Orthorhombic MgIn2SnAs4 from first principles

This crystal was modelled from MgIn2SnAs4 (I-42m; itself a constructed crystal) by rearranging the Mg and In atoms into a pattern of space group Aem2.

Method
Structure relaxed by HSE06 in the program VASP. Relaxed separately: r2SCAN (VASP) and the machine-learned potential PET-MAD-S 1.6.

Computing times, on virtual CPUs of a shared Intel Xeon server
Method | k-points | One run
HSE06 (VASP) | 2×2×2 | 6.1 min on 8 CPUs
r2SCAN (VASP) | 4×4×3 | 3.4 min on 4 CPUs
SCAN (VASP) | 4×4×3 | 11 min on 2 CPUs
CAM-B3LYP (VASP) | 2×2×2 | 5.8 min on 12 CPUs
PET-MAD-S 1.6 | n/a | under 1 s on 1 CPU
One run is the wall time to compute the 16-atom cell from scratch, at fixed geometry with those k-points, plus any analysis of its bands, orbitals and charges, which differs between methods. Semilocal runs correct the energies, forces and stresses of HSE06 (VASP) for a coarse k-mesh, and a single run's time leaves them out.

The HSE06 k-mesh is coarse, which can put its gap about 0.05 eV off.

Properties
Band gap (eV): HSE06 gives 0.68, r2SCAN gives 0.34
Formation energy (eV/atom): HSE06 gives −0.379, r2SCAN gives −0.397, PET-MAD-S 1.6 gives −0.383
Volume per atom (Å³): HSE06 gives 27.97, r2SCAN gives 28.04, PET-MAD-S 1.6 gives 28.12
Bulk modulus (GPa): PET-MAD-S 1.6 gives 52
Harmonic-mean electron mass (m_e): r2SCAN gives 0.037

In HSE06 the valence edge is mainly As p; the conduction edge is mainly As s and In s. CAM-B3LYP typically makes a semiconductor's gap 2.5 eV too wide. The hybrid CAM-B3LYP in the program VASP disagrees on the band gap, giving 3.02 eV. Local-orbital AM05 in the program SIESTA disagrees on the band gap, giving 0.00 eV.

Stability
At 0 K, PET-MAD-S 1.6 finds no imaginary vibration at the zone centre. In HSE06 another ordering, of space group Fmm2, lies 10 meV/atom lower.

Structure
The crystal is orthorhombic, Aem2 (No. 39), with a = 8.575 Å, b = 8.579 Å, c = 12.167 Å. Its sites are In 4c (0.243, 1/4, 0.7498), 4b (1/2, 0, 0.4943); As 8d (0.244, 0.003, 0.3765), 4c (0.006, 1/4, 0.1232), 4c (0.500, 1/4, 0.1238); Mg 4a (0, 0, 0.0063); Sn 4c (0.249, 1/4, 0.2497).